Relaxed structures from a DFT study of an adlayer of atomic O on N/Ti-terminated TiN(100)

They can include metastable forms and reference structures, such as a clean host or a free molecule. Learned potentials proposed many of the starting structures, and made any amorphous part.

A slab (N48O6Ti48), relaxed in rev-vdW-DF2 with the first 48 atoms held:
102
Lattice="10.7848 0 0 -4.148 9.9552 0 0 0 22.5" pbc="T T F"
N 0.01 0 6
Ti 2.084 0.415 6
N 4.158 0.83 6
Ti 6.232 1.244 6
N 8.306 1.659 6
Ti -0.405 2.074 6
N 1.669 2.489 6
Ti 3.743 2.904 6
N 5.817 3.318 6
Ti 7.891 3.733 6
N -0.82 4.148 6
Ti 1.254 4.563 6
N 3.328 4.978 6
Ti 5.402 5.392 6
N 7.476 5.807 6
Ti -1.234 6.222 6
N 0.84 6.637 6
Ti 2.914 7.052 6
N 4.988 7.466 6
Ti 7.062 7.881 6
N -1.649 8.296 6
Ti 0.425 8.711 6
N 2.499 9.126 6
Ti 4.573 9.54 6
Ti 0.01 0 8.115
N 2.084 0.415 8.115
Ti 4.158 0.83 8.115
N 6.232 1.244 8.115
Ti 8.306 1.659 8.115
N -0.405 2.074 8.115
Ti 1.669 2.489 8.115
N 3.743 2.904 8.115
Ti 5.817 3.318 8.115
N 7.891 3.733 8.115
Ti -0.82 4.148 8.115
N 1.254 4.563 8.115
Ti 3.328 4.978 8.115
N 5.402 5.392 8.115
Ti 7.476 5.807 8.115
N -1.234 6.222 8.115
Ti 0.84 6.637 8.115
N 2.914 7.052 8.115
Ti 4.988 7.466 8.115
N 7.062 7.881 8.115
Ti -1.649 8.296 8.115
N 0.425 8.711 8.115
Ti 2.499 9.126 8.115
N 4.573 9.54 8.115
Ti 2.087 0.408 10.243
Ti 6.24 1.176 10.202
Ti -0.359 2.124 10.236
N 1.664 2.487 10.212
Ti 3.677 2.885 10.202
Ti 7.941 3.796 10.22
N -0.821 4.158 10.222
Ti 1.202 4.519 10.238
Ti 5.44 5.462 10.22
N 7.481 5.815 10.241
Ti 2.942 7.113 10.236
N 4.996 7.469 10.222
N -1.652 8.293 10.19
Ti 0.417 8.712 10.243
N 2.498 9.12 10.212
Ti 4.552 9.475 10.238
N 4.157 0.828 10.265
N 8.311 1.658 10.267
N 5.816 3.317 10.264
N 3.325 4.982 10.267
Ti -1.282 6.224 10.301
N 0.84 6.632 10.284
Ti 7.082 7.838 10.301
N -4.142 9.954 10.284
Ti 8.3 1.659 12.238
Ti 5.814 3.314 12.224
Ti 3.33 4.972 12.239
Ti 0.016 0.007 12.264
N 2.09 0.421 12.297
Ti 4.158 0.831 12.252
N 6.226 1.277 12.31
N -0.423 2.026 12.315
N 3.775 2.911 12.31
N 7.862 3.681 12.305
N 1.294 4.601 12.316
N 5.365 5.346 12.305
N -1.178 6.236 12.32
Ti 0.843 6.645 12.264
N 2.876 7.017 12.315
N 7.053 7.939 12.32
N 0.427 8.719 12.297
N 4.593 9.592 12.316
Ti -0.804 4.137 12.805
Ti 7.458 5.78 12.781
Ti 4.971 7.477 12.805
Ti 1.716 2.471 12.852
Ti -1.627 8.329 12.872
Ti 2.463 9.163 12.851
O -0.737 4.058 14.421
O 7.412 5.71 14.396
O 4.874 7.507 14.421
O 1.899 2.396 14.461
O -1.548 8.447 14.484
O 2.324 9.303 14.46

A slab (N48O8Ti48), relaxed in rev-vdW-DF2 with the first 48 atoms held:
104
Lattice="10.7848 0 0 -4.148 9.9552 0 0 0 22.5" pbc="T T F"
N 0.01 0 6
Ti 2.084 0.415 6
N 4.158 0.83 6
Ti 6.232 1.244 6
N 8.306 1.659 6
Ti -0.405 2.074 6
N 1.669 2.489 6
Ti 3.743 2.904 6
N 5.817 3.318 6
Ti 7.891 3.733 6
N -0.82 4.148 6
Ti 1.254 4.563 6
N 3.328 4.978 6
Ti 5.402 5.392 6
N 7.476 5.807 6
Ti -1.234 6.222 6
N 0.84 6.637 6
Ti 2.914 7.052 6
N 4.988 7.466 6
Ti 7.062 7.881 6
N -1.649 8.296 6
Ti 0.425 8.711 6
N 2.499 9.126 6
Ti 4.573 9.54 6
Ti 0.01 0 8.115
N 2.084 0.415 8.115
Ti 4.158 0.83 8.115
N 6.232 1.244 8.115
Ti 8.306 1.659 8.115
N -0.405 2.074 8.115
Ti 1.669 2.489 8.115
N 3.743 2.904 8.115
Ti 5.817 3.318 8.115
N 7.891 3.733 8.115
Ti -0.82 4.148 8.115
N 1.254 4.563 8.115
Ti 3.328 4.978 8.115
N 5.402 5.392 8.115
Ti 7.476 5.807 8.115
N -1.234 6.222 8.115
Ti 0.84 6.637 8.115
N 2.914 7.052 8.115
Ti 4.988 7.466 8.115
N 7.062 7.881 8.115
Ti -1.649 8.296 8.115
N 0.425 8.711 8.115
Ti 2.499 9.126 8.115
N 4.573 9.54 8.115
Ti 2.141 0.384 10.238
N 4.172 0.834 10.225
N 8.287 1.672 10.225
Ti -0.465 2.125 10.238
N 5.827 3.312 10.243
N -0.836 4.149 10.205
Ti 1.264 4.568 10.244
N 3.336 4.973 10.181
N 7.478 5.793 10.225
Ti 2.913 7.04 10.244
Ti 7.111 7.84 10.238
N -1.643 8.292 10.206
N 2.492 9.14 10.205
Ti 4.502 9.576 10.238
N 0.009 0.001 10.268
N 1.671 2.485 10.27
Ti 3.788 2.915 10.302
Ti 5.409 5.347 10.302
Ti -1.265 6.204 10.305
N 0.831 6.642 10.288
N 4.992 7.466 10.27
Ti 0.43 8.746 10.305
Ti 6.225 1.247 10.439
Ti 7.886 3.738 10.439
Ti -4.131 9.95 12.244
N 2.027 0.444 12.297
N -0.349 2.046 12.303
Ti 1.666 2.498 12.257
N 3.67 2.906 12.308
N 1.261 4.563 12.284
N 5.372 5.458 12.307
N -1.177 6.233 12.32
Ti 0.838 6.638 12.283
N 2.916 7.045 12.284
Ti 4.978 7.465 12.257
N 7.013 7.922 12.297
N 0.437 8.653 12.32
N 4.62 9.499 12.303
N 6.232 1.228 12.355
N 7.906 3.739 12.355
Ti 4.12 0.846 12.847
Ti 8.347 1.632 12.84
Ti 5.801 3.329 12.816
Ti 7.447 5.835 12.847
Ti -1.647 8.294 12.832
Ti -0.765 4.168 12.884
Ti 3.286 5.006 12.898
Ti 2.502 9.067 12.884
O 8.502 1.528 14.443
O 5.713 3.385 14.423
O -1.702 8.327 14.441
O 4.011 0.883 14.452
O -0.564 4.206 14.484
O 3.092 5.135 14.495
O 7.367 5.919 14.452
O 2.543 8.867 14.484

A slab (N48O8Ti48), relaxed in rev-vdW-DF2 with the first 48 atoms held:
104
Lattice="10.7848 0 0 -4.148 9.9552 0 0 0 22.5" pbc="T T F"
N 0.01 0 6
Ti 2.084 0.415 6
N 4.158 0.83 6
Ti 6.232 1.244 6
N 8.306 1.659 6
Ti -0.405 2.074 6
N 1.669 2.489 6
Ti 3.743 2.904 6
N 5.817 3.318 6
Ti 7.891 3.733 6
N -0.82 4.148 6
Ti 1.254 4.563 6
N 3.328 4.978 6
Ti 5.402 5.392 6
N 7.476 5.807 6
Ti -1.234 6.222 6
N 0.84 6.637 6
Ti 2.914 7.052 6
N 4.988 7.466 6
Ti 7.062 7.881 6
N -1.649 8.296 6
Ti 0.425 8.711 6
N 2.499 9.126 6
Ti 4.573 9.54 6
Ti 0.01 0 8.115
N 2.084 0.415 8.115
Ti 4.158 0.83 8.115
N 6.232 1.244 8.115
Ti 8.306 1.659 8.115
N -0.405 2.074 8.115
Ti 1.669 2.489 8.115
N 3.743 2.904 8.115
Ti 5.817 3.318 8.115
N 7.891 3.733 8.115
Ti -0.82 4.148 8.115
N 1.254 4.563 8.115
Ti 3.328 4.978 8.115
N 5.402 5.392 8.115
Ti 7.476 5.807 8.115
N -1.234 6.222 8.115
Ti 0.84 6.637 8.115
N 2.914 7.052 8.115
Ti 4.988 7.466 8.115
N 7.062 7.881 8.115
Ti -1.649 8.296 8.115
N 0.425 8.711 8.115
Ti 2.499 9.126 8.115
N 4.573 9.54 8.115
N 0.01 0 10.203
N 4.158 0.824 10.203
N 8.307 1.658 10.222
Ti 3.742 2.902 10.242
N -0.824 4.146 10.203
Ti 1.253 4.562 10.242
N 3.328 4.978 10.169
Ti 5.404 5.394 10.242
N 7.481 5.809 10.203
Ti 2.914 7.054 10.242
N -1.651 8.297 10.222
N 2.499 9.131 10.203
Ti 2.09 0.378 10.323
Ti 6.237 1.203 10.317
Ti -0.441 2.066 10.323
N 1.662 2.478 10.286
N 5.825 3.313 10.288
Ti 7.931 3.744 10.317
Ti -1.274 6.211 10.317
N 0.832 6.642 10.288
N 4.995 7.477 10.286
Ti 7.098 7.89 10.323
Ti 0.419 8.752 10.317
Ti 4.567 9.577 10.323
N 2.085 0.473 12.313
N 6.204 1.296 12.306
N -0.352 2.097 12.313
Ti 1.677 2.5 12.28
N 3.738 2.924 12.302
Ti 5.795 3.332 12.282
N 7.832 3.738 12.306
N 1.275 4.566 12.302
N 5.382 5.389 12.302
N -1.176 6.217 12.306
Ti 0.861 6.623 12.282
N 2.919 7.032 12.303
Ti 4.98 7.454 12.28
N 7.008 7.857 12.314
N 0.452 8.659 12.306
N 4.571 9.482 12.313
Ti 8.263 1.687 12.811
Ti -1.607 8.267 12.811
Ti 0.01 -0.001 12.861
Ti 4.154 0.889 12.877
Ti -0.763 4.167 12.877
Ti 3.328 4.977 12.873
Ti 7.419 5.787 12.878
Ti 2.502 9.065 12.879
O 8.187 1.733 14.42
O -1.534 8.216 14.42
O 0.011 -0.001 14.47
O 4.16 1.076 14.478
O -0.594 4.244 14.478
O 3.328 4.976 14.49
O 7.246 5.709 14.479
O 2.497 8.875 14.48

A slab (N48O8Ti48), relaxed in rev-vdW-DF2 with the first 48 atoms held:
104
Lattice="10.7848 0 0 -4.148 9.9552 0 0 0 22.5" pbc="T T F"
N 0.01 0 6
Ti 2.084 0.415 6
N 4.158 0.83 6
Ti 6.232 1.244 6
N 8.306 1.659 6
Ti -0.405 2.074 6
N 1.669 2.489 6
Ti 3.743 2.904 6
N 5.817 3.318 6
Ti 7.891 3.733 6
N -0.82 4.148 6
Ti 1.254 4.563 6
N 3.328 4.978 6
Ti 5.402 5.392 6
N 7.476 5.807 6
Ti -1.234 6.222 6
N 0.84 6.637 6
Ti 2.914 7.052 6
N 4.988 7.466 6
Ti 7.062 7.881 6
N -1.649 8.296 6
Ti 0.425 8.711 6
N 2.499 9.126 6
Ti 4.573 9.54 6
Ti 0.01 0 8.115
N 2.084 0.415 8.115
Ti 4.158 0.83 8.115
N 6.232 1.244 8.115
Ti 8.306 1.659 8.115
N -0.405 2.074 8.115
Ti 1.669 2.489 8.115
N 3.743 2.904 8.115
Ti 5.817 3.318 8.115
N 7.891 3.733 8.115
Ti -0.82 4.148 8.115
N 1.254 4.563 8.115
Ti 3.328 4.978 8.115
N 5.402 5.392 8.115
Ti 7.476 5.807 8.115
N -1.234 6.222 8.115
Ti 0.84 6.637 8.115
N 2.914 7.052 8.115
Ti 4.988 7.466 8.115
N 7.062 7.881 8.115
Ti -1.649 8.296 8.115
N 0.425 8.711 8.115
Ti 2.499 9.126 8.115
N 4.573 9.54 8.115
N 4.158 0.829 10.222
Ti -0.405 2.074 10.248
N 5.817 3.319 10.222
N -0.824 4.151 10.185
Ti 1.254 4.564 10.248
N 3.333 4.974 10.185
N 7.477 5.807 10.223
Ti 2.913 7.051 10.248
N -1.65 8.296 10.222
N 2.494 9.129 10.185
Ti 4.573 9.54 10.248
N -4.133 9.952 10.185
Ti 2.088 0.377 10.313
Ti 6.196 1.234 10.313
N 8.298 1.665 10.285
N 1.678 2.483 10.285
Ti 3.779 2.915 10.312
Ti 7.888 3.77 10.313
Ti 5.406 5.355 10.313
Ti -1.271 6.211 10.313
N 0.831 6.643 10.285
N 4.996 7.461 10.286
Ti 7.097 7.893 10.312
Ti 0.421 8.748 10.314
N 2.059 0.47 12.313
N 6.293 1.242 12.313
Ti 8.314 1.654 12.278
N -0.405 2.074 12.297
Ti 1.662 2.494 12.278
N 3.683 2.905 12.313
N 7.916 3.678 12.312
N 1.254 4.563 12.296
N 5.377 5.447 12.313
N -1.174 6.22 12.312
Ti 0.847 6.632 12.278
N 2.913 7.051 12.296
Ti 4.98 7.471 12.278
N 7.001 7.883 12.312
N 0.45 8.656 12.313
N 4.573 9.54 12.296
Ti 4.135 0.845 12.825
Ti 5.84 3.303 12.826
Ti 7.454 5.822 12.823
Ti -1.627 8.281 12.825
Ti 10.764 0.021 12.881
Ti -0.788 4.127 12.882
Ti 3.297 4.998 12.881
Ti 2.531 9.105 12.881
O 4.119 0.857 14.433
O 5.859 3.291 14.434
O 7.438 5.833 14.431
O -1.609 8.27 14.433
O 10.626 0.113 14.487
O -0.65 4.035 14.487
O 3.16 5.09 14.486
O 2.668 9.012 14.487

A slab (N48O12Ti48), relaxed in rev-vdW-DF2 with the first 48 atoms held:
108
Lattice="10.7848 0 0 -4.148 9.9552 0 0 0 22.5" pbc="T T F"
N 0.01 0 6
Ti 2.084 0.415 6
N 4.158 0.83 6
Ti 6.232 1.244 6
N 8.306 1.659 6
Ti -0.405 2.074 6
N 1.669 2.489 6
Ti 3.743 2.904 6
N 5.817 3.318 6
Ti 7.891 3.733 6
N -0.82 4.148 6
Ti 1.254 4.563 6
N 3.328 4.978 6
Ti 5.402 5.392 6
N 7.476 5.807 6
Ti -1.234 6.222 6
N 0.84 6.637 6
Ti 2.914 7.052 6
N 4.988 7.466 6
Ti 7.062 7.881 6
N -1.649 8.296 6
Ti 0.425 8.711 6
N 2.499 9.126 6
Ti 4.573 9.54 6
Ti 0.01 0 8.115
N 2.084 0.415 8.115
Ti 4.158 0.83 8.115
N 6.232 1.244 8.115
Ti 8.306 1.659 8.115
N -0.405 2.074 8.115
Ti 1.669 2.489 8.115
N 3.743 2.904 8.115
Ti 5.817 3.318 8.115
N 7.891 3.733 8.115
Ti -0.82 4.148 8.115
N 1.254 4.563 8.115
Ti 3.328 4.978 8.115
N 5.402 5.392 8.115
Ti 7.476 5.807 8.115
N -1.234 6.222 8.115
Ti 0.84 6.637 8.115
N 2.914 7.052 8.115
Ti 4.988 7.466 8.115
N 7.062 7.881 8.115
Ti -1.649 8.296 8.115
N 0.425 8.711 8.115
Ti 2.499 9.126 8.115
N 4.573 9.54 8.115
N 4.17 0.821 10.243
Ti 6.273 1.258 10.233
N 1.658 2.496 10.206
N 5.823 3.314 10.177
Ti 7.894 3.689 10.233
N -0.806 4.14 10.219
N 7.489 5.799 10.241
Ti -1.193 6.236 10.233
N 4.977 7.473 10.205
N -1.644 8.292 10.178
Ti 0.428 8.667 10.233
N 2.512 9.117 10.219
N 0.001 0.006 10.315
Ti 2.067 0.415 10.256
N 8.32 1.65 10.255
Ti -0.389 2.08 10.263
Ti 3.736 2.919 10.255
Ti 1.255 4.546 10.264
N 3.319 4.984 10.314
Ti 5.385 5.393 10.254
N 0.854 6.628 10.255
Ti 2.929 7.058 10.262
Ti 7.054 7.896 10.254
Ti 4.573 9.524 10.261
N 2.12 0.411 12.202
N 3.762 2.873 12.203
N 5.438 5.388 12.203
N 7.078 7.849 12.202
N 6.165 1.238 12.257
N 7.87 3.797 12.256
N -1.301 6.218 12.256
N 0.403 8.774 12.257
Ti 4.26 0.762 12.357
Ti 7.576 5.74 12.357
N -0.615 2.081 12.458
N 1.167 4.753 12.458
N 2.704 7.059 12.459
N 4.485 9.73 12.459
Ti 3.338 4.973 12.609
Ti -4.13 9.95 12.61
Ti -0.855 4.172 12.758
Ti 2.464 9.148 12.759
Ti 7.932 1.909 12.968
Ti 0.465 6.886 12.971
Ti 5.606 3.46 13.183
Ti -1.859 8.435 13.179
Ti 2.27 2.088 13.393
Ti 5.588 7.068 13.395
O 0.254 1.706 13.569
O 1.849 4.097 13.568
O 3.573 6.683 13.569
O 5.167 9.076 13.571
O 3.589 1.21 14.157
O 4.461 4.223 14.234
O 6.907 6.186 14.158
O -3.005 9.199 14.231
O 6.96 2.556 14.287
O -0.508 7.534 14.288
O -0.932 4.224 14.391
O 2.386 9.198 14.392

A slab (N48O12Ti48), relaxed in rev-vdW-DF2 with the first 48 atoms held:
108
Lattice="10.7848 0 0 -4.148 9.9552 0 0 0 22.5" pbc="T T F"
N 0.01 0 6
Ti 2.084 0.415 6
N 4.158 0.83 6
Ti 6.232 1.244 6
N 8.306 1.659 6
Ti -0.405 2.074 6
N 1.669 2.489 6
Ti 3.743 2.904 6
N 5.817 3.318 6
Ti 7.891 3.733 6
N -0.82 4.148 6
Ti 1.254 4.563 6
N 3.328 4.978 6
Ti 5.402 5.392 6
N 7.476 5.807 6
Ti -1.234 6.222 6
N 0.84 6.637 6
Ti 2.914 7.052 6
N 4.988 7.466 6
Ti 7.062 7.881 6
N -1.649 8.296 6
Ti 0.425 8.711 6
N 2.499 9.126 6
Ti 4.573 9.54 6
Ti 0.01 0 8.115
N 2.084 0.415 8.115
Ti 4.158 0.83 8.115
N 6.232 1.244 8.115
Ti 8.306 1.659 8.115
N -0.405 2.074 8.115
Ti 1.669 2.489 8.115
N 3.743 2.904 8.115
Ti 5.817 3.318 8.115
N 7.891 3.733 8.115
Ti -0.82 4.148 8.115
N 1.254 4.563 8.115
Ti 3.328 4.978 8.115
N 5.402 5.392 8.115
Ti 7.476 5.807 8.115
N -1.234 6.222 8.115
Ti 0.84 6.637 8.115
N 2.914 7.052 8.115
Ti 4.988 7.466 8.115
N 7.062 7.881 8.115
Ti -1.649 8.296 8.115
N 0.425 8.711 8.115
Ti 2.499 9.126 8.115
N 4.573 9.54 8.115
N 4.172 0.811 10.24
N 8.315 1.654 10.245
N 1.649 2.492 10.184
Ti 3.712 2.904 10.226
N -0.81 4.14 10.233
Ti 5.389 5.421 10.226
N 7.498 5.801 10.241
N 0.856 6.626 10.239
N 4.978 7.484 10.183
N -1.64 8.29 10.172
N 2.51 9.12 10.234
N 0 0.007 10.304
Ti 2.069 0.401 10.266
Ti 6.267 1.239 10.261
Ti -0.374 2.083 10.266
N 5.82 3.316 10.256
Ti 7.91 3.702 10.26
Ti 1.25 4.552 10.287
N 3.321 4.982 10.3
Ti -1.191 6.238 10.253
Ti 2.922 7.059 10.286
Ti 7.067 7.901 10.266
Ti 0.427 8.666 10.254
Ti 4.577 9.509 10.265
N 3.658 2.797 12.135
N 5.467 5.511 12.135
N 2.104 0.393 12.201
N 7.09 7.873 12.201
N 6.143 1.276 12.341
N 7.827 3.804 12.342
N -1.285 6.238 12.259
N 0.391 8.751 12.259
Ti 4.232 0.778 12.409
N -0.55 2.105 12.424
Ti 7.552 5.759 12.404
N 4.489 9.663 12.425
N 1.186 4.749 12.452
N 2.716 7.043 12.453
Ti 3.381 4.943 12.567
Ti -4.128 9.948 12.639
Ti 5.645 3.433 12.651
Ti -0.857 4.218 12.804
Ti 2.421 9.132 12.803
Ti 8.128 1.778 12.877
Ti 0.443 6.901 13.078
Ti -1.885 8.453 13.214
Ti 2.257 2.116 13.403
Ti 5.558 7.068 13.404
O 0.28 1.735 13.557
O 1.88 4.132 13.575
O 3.551 6.638 13.577
O 5.15 9.04 13.559
O 4.684 4.074 13.971
O 3.547 1.189 14.173
O 6.906 6.233 14.175
O -3.053 9.234 14.243
O -0.586 7.588 14.341
O -0.753 4.515 14.408
O 2.187 8.924 14.407
O 8.067 1.82 14.5
